Relaxed point defects in Ti3AlC2 (P63/mmc)

Each is one defect in a periodic cell, named by the atoms that it adds and removes. Nearby atoms may have rearranged, and its site needn't be the most stable one. Unless it was free, the lattice is the bulk crystal's, which may come from another functional.

V in place of one Al atom (Al17C36Ti54V, net moment 3.4 μB), relaxed in r2SCAN:
108
Lattice="-9.2073 0 0 4.6037 -7.9738 0 0 0 18.6314" pbc="T T T"
Ti 0.003 -5.314 0.003
C -3.066 -7.086 1.281
C 0.003 -7.086 1.296
C 3.072 -7.086 1.281
C -4.601 -4.427 1.29
C -1.532 -4.428 1.296
C 1.537 -4.428 1.296
C -6.135 -1.771 1.29
C -3.067 -1.771 1.289
C 0.003 -1.77 1.281
Ti -4.601 -6.203 2.363
Ti -1.538 -6.204 2.367
Ti 1.544 -6.204 2.367
Ti -6.135 -3.542 2.367
Ti -3.067 -3.542 2.367
Ti 0.003 -3.535 2.367
Ti -7.672 -0.883 2.363
Ti -4.601 -0.885 2.367
Ti -1.53 -0.883 2.362
V -4.602 -7.972 4.658
Al -1.565 -7.968 4.659
Al 1.569 -7.97 4.659
Al -3.079 -5.345 4.659
Al 0.002 -5.315 4.659
Al 3.085 -5.344 4.659
Al -4.601 -2.657 4.659
Al -1.514 -2.63 4.659
Al 1.517 -2.63 4.659
Ti -6.136 -3.543 6.95
Ti -3.068 -3.543 6.95
Ti -4.602 -6.204 6.954
Ti -1.539 -6.205 6.951
Ti 1.543 -6.205 6.951
Ti 0.002 -3.536 6.951
Ti -7.673 -0.884 6.954
Ti -4.602 -0.886 6.95
Ti -1.531 -0.884 6.955
C -3.068 -7.087 8.037
C 0.002 -7.087 8.022
C 3.071 -7.087 8.037
C -4.602 -4.428 8.028
C -1.533 -4.429 8.022
C 1.536 -4.429 8.022
C -6.136 -1.772 8.028
C -3.068 -1.772 8.028
C 0.002 -1.771 8.037
Ti -4.602 -7.973 9.327
Ti -6.136 -5.314 9.319
Ti -3.068 -5.314 9.319
Ti 0.002 -5.315 9.315
Ti -7.67 -2.657 9.319
Ti -4.602 -2.657 9.321
Ti -1.534 -2.657 9.319
Ti -6.136 0 9.319
Ti -3.068 0 9.319
C -4.602 -6.2 10.614
C -1.532 -6.2 10.613
C 1.535 -6.2 10.613
C -6.137 -3.543 10.612
C -3.067 -3.543 10.612
C 0.002 -3.544 10.613
C -7.67 -0.886 10.614
C -4.602 -0.885 10.612
C -1.533 -0.886 10.614
Ti -3.067 -7.087 11.687
Ti 0.002 -7.087 11.684
Ti 3.071 -7.087 11.687
Ti -4.602 -4.428 11.687
Ti -1.533 -4.429 11.684
Ti 1.536 -4.429 11.684
Ti -6.136 -1.771 11.687
Ti -3.068 -1.771 11.687
Ti 0.002 -1.771 11.687
Al -4.601 -7.972 13.974
Al -6.134 -5.313 13.974
Al -3.069 -5.313 13.974
Al 0.002 -5.315 13.974
Al -7.668 -2.656 13.974
Al -4.601 -2.657 13.974
Al -1.535 -2.656 13.974
Al -6.135 -0.001 13.974
Al -3.067 -0.001 13.974
Ti -3.066 -7.086 16.262
Ti 0.003 -7.086 16.265
Ti 3.072 -7.086 16.262
Ti -4.601 -4.428 16.262
Ti -1.532 -4.428 16.265
Ti 1.538 -4.428 16.265
Ti -6.135 -1.77 16.262
Ti -3.067 -1.77 16.262
Ti 0.003 -1.77 16.262
C -4.601 -6.199 17.335
C -1.531 -6.199 17.336
C 1.537 -6.199 17.336
C -6.136 -3.542 17.337
C -3.066 -3.542 17.337
C 0.003 -3.543 17.336
C -7.669 -0.885 17.335
C -4.601 -0.884 17.337
C -1.532 -0.884 17.335
Ti -4.601 -7.972 18.622
Ti -1.531 -7.973 18.629
Ti 1.537 -7.973 18.629
Ti -6.135 -5.313 18.629
Ti -3.067 -5.313 18.629
Ti -7.669 -2.656 18.629
Ti -4.601 -2.656 18.628
Ti -1.533 -2.656 18.629

V in place of one C atom (Al18C35Ti54V), relaxed in r2SCAN:
108
Lattice="-9.2073 0 0 4.6037 -7.9738 0 0 0 18.6314" pbc="T T T"
Ti -1.533 -7.972 0.002
Ti 1.538 -7.972 0.002
Ti -4.601 -2.657 0.002
C -3.067 -7.086 1.289
C 0.003 -7.085 1.29
C 3.072 -7.086 1.289
C -4.601 -4.429 1.289
C -1.531 -4.428 1.286
C 1.536 -4.428 1.286
C -6.137 -1.771 1.29
C -3.065 -1.771 1.29
C 0.003 -1.771 1.286
Ti -4.601 -6.2 2.358
Ti -1.532 -6.199 2.36
Ti 1.537 -6.199 2.36
Ti -6.137 -3.544 2.36
Ti -3.066 -3.544 2.36
Ti 0.003 -3.542 2.359
Ti -7.672 -0.885 2.36
Ti -4.601 -0.885 2.363
Ti -1.531 -0.885 2.36
Al -4.601 -7.962 4.648
Al -1.536 -7.971 4.641
Al 1.54 -7.971 4.641
Al -6.127 -5.32 4.648
Al -3.076 -5.32 4.648
Al 0.002 -5.314 4.645
Al -7.671 -2.657 4.645
Al -4.601 -2.661 4.641
Al -1.532 -2.657 4.645
Ti -1.536 -6.206 6.923
Ti 1.54 -6.206 6.923
Ti -6.13 -3.543 6.923
Ti -3.074 -3.543 6.923
Ti 0.002 -3.543 6.926
Ti -7.668 -0.879 6.923
Ti -4.602 -0.885 6.908
Ti -1.535 -0.879 6.923
Ti -4.602 -6.201 6.964
C -3.073 -7.083 8.029
C 0.002 -7.088 7.985
C 3.077 -7.083 8.029
C -4.602 -4.435 8.029
C -1.541 -4.434 7.998
C 1.545 -4.434 7.999
C -6.135 -1.77 7.985
C -3.068 -1.77 7.985
C 0.002 -1.761 7.999
Ti -3.038 -5.298 9.31
Ti 0.002 -5.312 9.284
Ti 3.042 -5.298 9.31
Ti -1.53 -2.658 9.284
Ti 1.534 -2.658 9.284
Ti -4.602 -2.643 9.268
Ti -6.124 -0.006 9.268
Ti -3.079 -0.006 9.268
Ti 0.002 -0.032 9.31
C -1.504 -6.184 10.552
C 1.508 -6.184 10.551
C -6.165 -3.526 10.552
C -3.038 -3.526 10.552
C 0.002 -3.543 10.581
C -7.671 -0.918 10.552
C -4.602 -0.885 10.56
C -1.532 -0.918 10.551
Ti 0.002 -7.088 11.644
Ti -6.134 -1.77 11.644
Ti -3.068 -1.77 11.644
Ti -1.537 -4.431 11.652
Ti 1.541 -4.431 11.653
Ti 0.002 -1.766 11.653
Ti -2.792 -7.246 11.754
Ti 2.797 -7.245 11.753
Ti -4.602 -4.111 11.754
V -4.602 -6.201 11.913
Al 0.002 -5.344 13.941
Al -7.645 -2.642 13.942
Al -1.558 -2.642 13.941
Al -3.056 -5.308 13.978
Al 3.06 -5.308 13.978
Al -4.601 -2.562 14.027
Al -6.054 -0.046 14.027
Al -3.148 -0.046 14.027
Al 0.002 -0.012 13.978
Ti -3.064 -7.088 16.266
Ti 0.003 -7.088 16.279
Ti 3.069 -7.088 16.266
Ti -4.601 -4.425 16.266
Ti -1.536 -4.431 16.25
Ti 1.541 -4.431 16.25
Ti -6.134 -1.77 16.279
Ti -3.068 -1.77 16.279
Ti 0.003 -1.766 16.25
C -4.601 -6.2 17.335
C -1.534 -6.198 17.338
C 1.539 -6.198 17.338
C -6.137 -3.545 17.338
C -3.065 -3.545 17.338
C 0.003 -3.542 17.324
C -7.673 -0.884 17.338
C -1.529 -0.884 17.338
C -4.601 -0.885 17.354
Ti -4.601 -7.973 18.627
Ti -6.136 -5.314 18.627
Ti -3.066 -5.314 18.627
Ti 0.003 -5.311 18.625
Ti -1.529 -2.658 18.625
Ti 1.534 -2.658 18.625

Sn in place of one Ti atom (Al18C36SnTi53), relaxed in r2SCAN:
108
Lattice="-9.2073 0 0 4.6037 -7.9738 0 0 0 18.6314" pbc="T T T"
C -3.027 -7.112 1.257
C 0 -7.093 1.274
C 3.027 -7.112 1.257
C -4.604 -4.381 1.257
C -1.543 -4.435 1.285
C 1.543 -4.435 1.285
C -6.134 -1.77 1.274
C -3.073 -1.77 1.274
C 0 -1.762 1.285
Ti -1.531 -6.212 2.347
Ti 1.531 -6.212 2.347
Ti -6.132 -3.536 2.347
Ti -3.076 -3.536 2.347
Ti -7.662 -0.884 2.347
Ti -1.545 -0.884 2.347
Ti 0 -3.544 2.358
Ti -4.604 -0.886 2.357
Sn -4.604 -6.202 2.705
Al 0 -5.337 4.656
Al -2.85 -5.189 4.739
Al 2.85 -5.189 4.739
Al -7.654 -2.647 4.656
Al -4.604 -2.632 4.661
Al -1.553 -2.647 4.656
Al 0 -0.253 4.739
Al -6.116 -0.013 4.661
Al -3.092 -0.013 4.661
Ti -4.604 -6.202 6.945
Ti 0 -3.544 6.935
Ti -4.604 -0.886 6.949
Ti -1.526 -6.206 6.96
Ti 1.526 -6.206 6.96
Ti -6.139 -3.534 6.96
Ti -3.069 -3.534 6.96
Ti -7.665 -0.891 6.96
Ti -1.543 -0.891 6.96
C -3.071 -7.087 8.021
C 0 -7.091 8.038
C 3.071 -7.087 8.021
C -4.604 -4.432 8.021
C -1.531 -4.428 8.031
C 1.531 -4.428 8.031
C -6.135 -1.77 8.038
C -3.072 -1.77 8.038
C 0 -1.776 8.031
Ti -3.068 -5.315 9.316
Ti 0 -5.312 9.317
Ti 3.068 -5.315 9.316
Ti -4.604 -2.658 9.321
Ti -1.531 -2.66 9.317
Ti 1.531 -2.66 9.317
Ti -6.138 0 9.321
Ti -3.069 0 9.321
Ti 0 -0.001 9.316
C -4.604 -6.202 10.609
C -1.535 -6.201 10.611
C 1.535 -6.201 10.611
C -6.139 -3.545 10.611
C -3.069 -3.545 10.611
C 0 -3.544 10.611
C -7.674 -0.886 10.611
C -4.604 -0.886 10.614
C -1.534 -0.886 10.611
Ti -3.07 -7.087 11.681
Ti 0 -7.087 11.683
Ti 3.07 -7.087 11.681
Ti -4.604 -4.431 11.681
Ti -1.535 -4.43 11.683
Ti 1.535 -4.43 11.683
Ti -6.139 -1.772 11.683
Ti -3.068 -1.772 11.683
Ti 0 -1.772 11.683
Al 4.604 -7.973 13.97
Al -3.07 -5.316 13.97
Al 0 -5.315 13.969
Al 3.07 -5.316 13.97
Al -4.604 -2.659 13.966
Al -1.534 -2.658 13.969
Al 1.534 -2.658 13.969
Al -6.139 0.001 13.966
Al -3.068 0.001 13.966
Ti 0 -7.086 16.243
Ti -6.14 -1.773 16.243
Ti -3.068 -1.773 16.243
Ti -3.07 -7.087 16.251
Ti 3.07 -7.087 16.251
Ti -4.604 -4.431 16.251
Ti -1.534 -4.43 16.256
Ti 1.534 -4.43 16.256
Ti 0 -1.772 16.256
C -4.604 -6.202 17.346
C -1.534 -6.2 17.323
C 1.534 -6.2 17.323
C -6.14 -3.544 17.323
C -3.068 -3.544 17.323
C 0 -3.544 17.332
C -7.674 -0.887 17.323
C -4.604 -0.886 17.323
C -1.534 -0.887 17.323
Ti -4.604 -7.961 18.627
Ti -6.127 -5.322 18.627
Ti -3.08 -5.322 18.627
Ti 0 -5.317 18.614
Ti -7.672 -2.657 18.614
Ti -4.604 -2.651 18.608
Ti -1.535 -2.657 18.614
Ti -6.133 -0.003 18.608
Ti -3.075 -0.003 18.608

Sn in place of one Al atom (Al17C36SnTi54), relaxed in r2SCAN:
108
Lattice="-9.2073 0 0 4.6037 -7.9738 0 0 0 18.6314" pbc="T T T"
Ti 0 0 0.001
C -3.07 -7.088 1.297
C 0 -7.087 1.287
C 3.07 -7.088 1.297
C -4.604 -4.427 1.282
C -1.534 -4.43 1.287
C 1.534 -4.43 1.287
C -6.136 -1.774 1.282
C -3.072 -1.774 1.282
C 0 -1.771 1.297
Ti -4.604 -6.184 2.358
Ti -1.53 -6.199 2.366
Ti 1.53 -6.199 2.366
Ti -6.138 -3.544 2.359
Ti -3.07 -3.544 2.359
Ti 0 -3.549 2.366
Ti -7.657 -0.895 2.358
Ti -4.604 -0.887 2.359
Ti -1.55 -0.895 2.358
Al -3.035 -5.256 4.658
Al 0 -5.316 4.658
Al 3.035 -5.256 4.658
Al -4.604 -2.658 4.658
Al -1.569 -2.718 4.658
Al 1.569 -2.718 4.658
Al -6.069 0 4.658
Al -3.138 0 4.658
Sn 0 0 4.658
Ti -1.53 -6.199 6.949
Ti 1.53 -6.199 6.949
Ti 0 -3.549 6.949
Ti -4.604 -6.184 6.957
Ti -6.138 -3.544 6.957
Ti -3.07 -3.544 6.957
Ti -7.657 -0.895 6.957
Ti -4.604 -0.887 6.957
Ti -1.55 -0.895 6.957
C -3.07 -7.088 8.019
C 0 -7.087 8.028
C 3.07 -7.088 8.019
C -4.604 -4.427 8.034
C -1.534 -4.43 8.028
C 1.534 -4.43 8.028
C -6.136 -1.774 8.034
C -3.072 -1.774 8.034
C 0 -1.771 8.019
Ti -1.534 -7.972 9.32
Ti 1.534 -7.972 9.32
Ti -3.067 -5.316 9.32
Ti 0 -5.316 9.319
Ti 3.067 -5.316 9.32
Ti -4.604 -2.658 9.322
Ti -1.533 -2.659 9.32
Ti 1.533 -2.659 9.32
Ti 0 0 9.315
C -4.604 -6.202 10.61
C -1.535 -6.202 10.611
C 1.535 -6.202 10.611
C -6.139 -3.544 10.613
C -3.068 -3.544 10.613
C 0 -3.544 10.611
C -7.673 -0.886 10.61
C -4.604 -0.885 10.613
C -1.534 -0.886 10.61
Ti -3.07 -7.088 11.683
Ti 0 -7.087 11.686
Ti 3.07 -7.088 11.683
Ti -4.604 -4.431 11.684
Ti -1.534 -4.43 11.686
Ti 1.534 -4.43 11.686
Ti -6.139 -1.772 11.684
Ti -3.069 -1.772 11.684
Ti 0 -1.771 11.683
Al -1.535 -7.973 13.974
Al 1.535 -7.973 13.974
Al -3.069 -5.317 13.974
Al 0 -5.316 13.974
Al 3.069 -5.317 13.974
Al -4.604 -2.658 13.974
Al -1.534 -2.658 13.974
Al 1.534 -2.658 13.974
Al 0 0 13.974
Ti -3.07 -7.088 16.264
Ti 0 -7.087 16.261
Ti 3.07 -7.088 16.264
Ti -4.604 -4.431 16.263
Ti -1.534 -4.43 16.261
Ti 1.534 -4.43 16.261
Ti -6.139 -1.772 16.263
Ti -3.069 -1.772 16.263
Ti 0 -1.771 16.264
C -4.604 -6.202 17.337
C -1.535 -6.202 17.336
C 1.535 -6.202 17.336
C -6.139 -3.544 17.334
C -3.068 -3.544 17.334
C 0 -3.544 17.336
C -7.673 -0.886 17.337
C -4.604 -0.885 17.334
C -1.534 -0.886 17.337
Ti -1.534 -7.972 18.627
Ti 1.534 -7.972 18.627
Ti -3.067 -5.316 18.627
Ti 0 -5.316 18.628
Ti 3.067 -5.316 18.627
Ti -4.604 -2.658 18.625
Ti -1.533 -2.659 18.627
Ti 1.533 -2.659 18.627

Sn in place of one C atom (Al18C35SnTi54), relaxed in r2SCAN:
108
Lattice="-9.2073 0 0 4.6037 -7.9738 0 0 0 18.6314" pbc="T T T"
Ti -4.602 -7.971 0.005
Ti -1.537 -7.97 0.014
Ti 1.54 -7.97 0.014
Ti -6.135 -5.316 0.005
Ti -3.069 -5.316 0.005
Ti 0.002 -5.314 0.014
Ti -7.672 -2.657 0.014
Ti -4.602 -2.662 0.014
Ti -1.532 -2.657 0.014
C -3.068 -7.087 1.298
C 0.002 -7.086 1.302
C 3.071 -7.087 1.298
C -4.602 -4.429 1.298
C -1.533 -4.429 1.3
C 1.537 -4.429 1.3
C -6.137 -1.772 1.302
C -3.066 -1.772 1.302
C 0.002 -1.77 1.3
Ti -4.602 -6.201 2.366
Ti -1.535 -6.2 2.37
Ti 1.538 -6.201 2.37
Ti -6.136 -3.545 2.37
Ti -3.068 -3.545 2.37
Ti 0.002 -3.543 2.37
Ti -7.672 -0.884 2.37
Ti -4.602 -0.885 2.369
Ti -1.532 -0.884 2.37
Al -4.602 -7.962 4.646
Al -6.127 -5.32 4.646
Al -3.076 -5.32 4.646
Al 0.002 -5.318 4.636
Al -7.668 -2.655 4.636
Al -1.535 -2.655 4.636
Al -4.601 -2.647 4.64
Al -6.127 -0.004 4.64
Al -3.076 -0.004 4.64
Ti -4.6 -6.2 6.947
Ti -1.519 -6.217 6.902
Ti 1.525 -6.217 6.901
Ti -6.126 -3.523 6.901
Ti -3.075 -3.523 6.902
Ti 0.003 -3.542 6.89
Ti -7.649 -0.886 6.902
Ti -4.601 -0.884 6.914
Ti -1.553 -0.886 6.901
C -3.059 -7.09 7.996
C 0.003 -7.09 7.996
C 3.066 -7.09 7.996
C -4.601 -4.42 7.996
C -1.519 -4.421 7.965
C 1.525 -4.421 7.965
C -6.132 -1.768 7.996
C -3.07 -1.768 7.996
C 0.003 -1.785 7.965
Ti -2.94 -5.241 9.209
Ti 2.946 -5.241 9.208
Ti 0.003 -0.144 9.208
Ti 0.003 -5.322 9.291
Ti -7.663 -2.652 9.291
Ti -1.538 -2.653 9.291
Ti -4.601 -2.637 9.285
Ti -6.118 -0.008 9.285
Ti -3.083 -0.008 9.284
C -1.504 -6.2 10.583
C 1.51 -6.2 10.583
C -6.149 -3.519 10.583
C -3.052 -3.518 10.583
C 0.003 -3.542 10.592
C -7.657 -0.908 10.583
C -4.601 -0.884 10.582
C -1.545 -0.909 10.583
Sn -4.601 -6.2 10.885
Ti 0.003 -7.097 11.677
Ti -1.529 -4.427 11.664
Ti 1.534 -4.427 11.663
Ti -6.125 -1.765 11.678
Ti -3.075 -1.765 11.677
Ti 0.003 -1.774 11.663
Ti -2.723 -7.285 11.868
Ti 2.729 -7.284 11.868
Ti -4.601 -4.032 11.868
Al -3.018 -5.286 14
Al 0.002 -5.322 13.969
Al 3.022 -5.285 14.001
Al -7.663 -2.652 13.969
Al -1.539 -2.653 13.969
Al 0.003 -0.056 14.001
Al -4.601 -2.549 14.08
Al -6.042 -0.053 14.08
Al -3.16 -0.053 14.079
Ti -3.066 -7.087 16.263
Ti 0.002 -7.085 16.303
Ti 3.069 -7.088 16.263
Ti -4.602 -4.427 16.263
Ti -1.528 -4.426 16.285
Ti 1.531 -4.426 16.285
Ti -6.138 -1.772 16.303
Ti -3.066 -1.772 16.303
Ti 0.001 -1.776 16.285
C -4.602 -6.201 17.337
C -1.538 -6.199 17.354
C 1.541 -6.199 17.355
C -6.136 -3.548 17.354
C -3.068 -3.548 17.354
C 0.002 -3.543 17.358
C -7.675 -0.882 17.354
C -4.602 -0.885 17.372
C -1.529 -0.882 17.355

P in place of one Ti atom (Al18C36PTi53), relaxed in r2SCAN:
108
Lattice="-9.2073 0 0 4.6037 -7.9738 0 0 0 18.6314" pbc="T T T"
C -3.129 -7.053 1.319
C 0 -7.085 1.303
C 3.129 -7.053 1.319
C -4.604 -4.499 1.319
C -1.542 -4.434 1.296
C 1.542 -4.434 1.296
C -6.141 -1.774 1.303
C -3.066 -1.774 1.303
C 0 -1.764 1.296
P -4.604 -6.202 2.04
Ti -1.528 -6.194 2.378
Ti 1.528 -6.194 2.378
Ti -6.148 -3.542 2.378
Ti -3.059 -3.542 2.378
Ti 0 -3.544 2.362
Ti -7.676 -0.896 2.378
Ti -4.604 -0.886 2.372
Ti -1.531 -0.896 2.378
Al -3.032 -5.294 4.68
Al 0 -5.31 4.666
Al 3.032 -5.294 4.68
Al -4.604 -2.658 4.653
Al -1.529 -2.661 4.666
Al 1.529 -2.661 4.666
Al -6.138 0 4.653
Al -3.069 0 4.653
Al 0 -0.043 4.68
Ti -4.604 -6.202 6.945
Ti 0 -3.544 6.945
Ti -4.604 -0.886 6.941
Ti -1.532 -6.201 6.956
Ti 1.532 -6.201 6.956
Ti -6.14 -3.542 6.956
Ti -3.067 -3.542 6.956
Ti -7.672 -0.889 6.956
Ti -1.535 -0.889 6.956
C -3.069 -7.088 8.021
C 0 -7.088 8.029
C 3.069 -7.088 8.021
C -4.604 -4.43 8.021
C -1.534 -4.429 8.032
C 1.534 -4.429 8.032
C -6.138 -1.772 8.029
C -3.07 -1.772 8.029
C 0 -1.773 8.032
Ti -3.069 -5.316 9.318
Ti 0 -5.315 9.319
Ti 3.069 -5.316 9.318
Ti -4.604 -2.657 9.318
Ti -1.533 -2.659 9.319
Ti 1.533 -2.659 9.319
Ti -6.138 0 9.318
Ti -3.07 0 9.318
Ti 0 0 9.318
C -4.604 -6.202 10.61
C -1.535 -6.202 10.613
C 1.535 -6.202 10.613
C -6.138 -3.544 10.613
C -3.069 -3.544 10.613
C 0 -3.544 10.613
C -7.673 -0.886 10.613
C -4.604 -0.886 10.611
C -1.534 -0.886 10.613
Ti -3.07 -7.087 11.684
Ti 0 -7.089 11.685
Ti 3.07 -7.087 11.684
Ti -4.604 -4.431 11.684
Ti -1.535 -4.43 11.686
Ti 1.535 -4.43 11.686
Ti -6.138 -1.772 11.685
Ti -3.07 -1.772 11.685
Ti 0 -1.772 11.686
Al -3.068 -5.315 13.975
Al 0 -5.32 13.977
Al 3.068 -5.315 13.975
Al -7.669 -2.656 13.977
Al -4.604 -2.655 13.975
Al -1.538 -2.656 13.977
Al -6.135 -0.002 13.975
Al -3.072 -0.002 13.975
Al 0 -0.001 13.975
Ti -3.067 -7.089 16.256
Ti 0 -7.092 16.266
Ti 3.067 -7.089 16.256
Ti -4.604 -4.428 16.256
Ti -1.532 -4.428 16.261
Ti 1.532 -4.428 16.261
Ti -6.134 -1.77 16.266
Ti -3.073 -1.77 16.266
Ti 0 -1.775 16.261
C -4.604 -6.202 17.327
C -1.533 -6.203 17.339
C 1.533 -6.203 17.339
C -6.138 -3.542 17.339
C -3.069 -3.542 17.339
C 0 -3.544 17.339
C -7.671 -0.887 17.339
C -1.536 -0.887 17.339
C -4.604 -0.886 17.358
Ti -1.539 -7.971 18.628
Ti 1.539 -7.971 18.628
Ti -3.058 -5.309 18.61
Ti 0 -5.317 18.627
Ti 3.058 -5.309 18.61
Ti -7.672 -2.657 18.627
Ti -4.604 -2.663 18.628
Ti -1.536 -2.657 18.627
Ti 0 -0.013 18.61

P in place of one Al atom (Al17C36PTi54), relaxed in r2SCAN:
108
Lattice="-9.2073 0 0 4.6037 -7.9738 0 0 0 18.6314" pbc="T T T"
Ti -4.602 -7.972 0.044
Ti -1.54 -7.973 0.031
Ti 1.543 -7.973 0.031
Ti -6.133 -5.319 0.031
Ti -3.072 -5.319 0.031
Ti 0.001 -5.314 0.017
Ti -4.602 -2.656 0.03
Ti -7.674 -2.65 0.031
Ti -1.531 -2.65 0.031
C -3.076 -7.09 1.346
C 0.001 -7.088 1.306
C 3.079 -7.09 1.346
C -4.602 -4.437 1.326
C -1.535 -4.427 1.306
C 1.538 -4.427 1.306
C -6.144 -1.765 1.326
C -3.06 -1.765 1.327
C 0.001 -1.761 1.346
Ti -4.602 -6.207 2.445
Ti -1.521 -6.193 2.386
Ti 1.524 -6.193 2.387
Ti 0.001 -3.556 2.387
Ti -6.14 -3.544 2.39
Ti -3.065 -3.544 2.39
Ti -7.677 -0.88 2.446
Ti -4.602 -0.881 2.39
Ti -1.527 -0.88 2.445
Al -1.455 -7.935 4.659
Al 1.461 -7.937 4.659
Al -2.996 -5.266 4.659
Al 0.001 -5.315 4.659
Al 3.001 -5.266 4.659
Al -4.602 -2.657 4.659
Al -1.539 -2.74 4.659
Al 1.544 -2.742 4.659
P 0.001 0 4.659
Ti -4.6 -6.209 6.872
Ti -1.519 -6.194 6.932
Ti 1.526 -6.194 6.931
Ti 0.003 -3.557 6.931
Ti -6.138 -3.545 6.928
Ti -3.063 -3.545 6.927
Ti -7.676 -0.882 6.872
Ti -4.601 -0.882 6.927
Ti -1.525 -0.882 6.872
C -3.074 -7.092 7.972
C 0.003 -7.09 8.011
C 3.08 -7.092 7.972
C -4.6 -4.438 7.991
C -1.533 -4.428 8.011
C 1.54 -4.428 8.011
C -6.143 -1.767 7.991
C -3.058 -1.767 7.991
C 0.003 -1.762 7.972
Ti -6.13 -5.321 9.286
Ti -3.07 -5.321 9.287
Ti 0.003 -5.315 9.301
Ti -7.672 -2.651 9.286
Ti -4.6 -2.657 9.287
Ti -1.529 -2.651 9.286
Ti -9.204 0.001 9.274
Ti -6.142 -0.001 9.287
Ti -3.059 -0.001 9.286
C -4.6 -6.203 10.582
C -1.533 -6.202 10.589
C 1.54 -6.202 10.589
C -6.134 -3.543 10.584
C -3.066 -3.543 10.585
C 0.003 -3.541 10.589
C -7.671 -0.884 10.582
C -4.6 -0.886 10.584
C -1.529 -0.884 10.582
Ti -3.067 -7.088 11.661
Ti 0.003 -7.089 11.664
Ti 3.074 -7.088 11.66
Ti -4.6 -4.43 11.66
Ti -1.533 -4.428 11.664
Ti 1.54 -4.428 11.663
Ti -6.136 -1.771 11.66
Ti -3.065 -1.771 11.66
Ti 0.003 -1.77 11.66
Al -4.602 -7.973 13.974
Al -6.133 -5.314 13.974
Al -3.07 -5.314 13.974
Al 0.002 -5.315 13.974
Al -7.669 -2.655 13.974
Al -4.601 -2.657 13.974
Al -1.535 -2.655 13.974
Al -6.137 -0.002 13.974
Al -3.066 -0.002 13.974
Ti -3.069 -7.087 16.288
Ti 0.001 -7.088 16.285
Ti 3.072 -7.087 16.288
Ti -4.602 -4.429 16.289
Ti -1.535 -4.427 16.285
Ti 1.538 -4.427 16.285
Ti -6.138 -1.769 16.289
Ti -3.067 -1.769 16.289
Ti 0.001 -1.768 16.288
C -4.602 -6.202 17.367
C -1.535 -6.201 17.359
C 1.538 -6.201 17.36
C -6.136 -3.541 17.364
C -3.068 -3.541 17.364
C 0.001 -3.539 17.36
C -7.673 -0.883 17.367
C -4.602 -0.885 17.364
C -1.531 -0.883 17.367
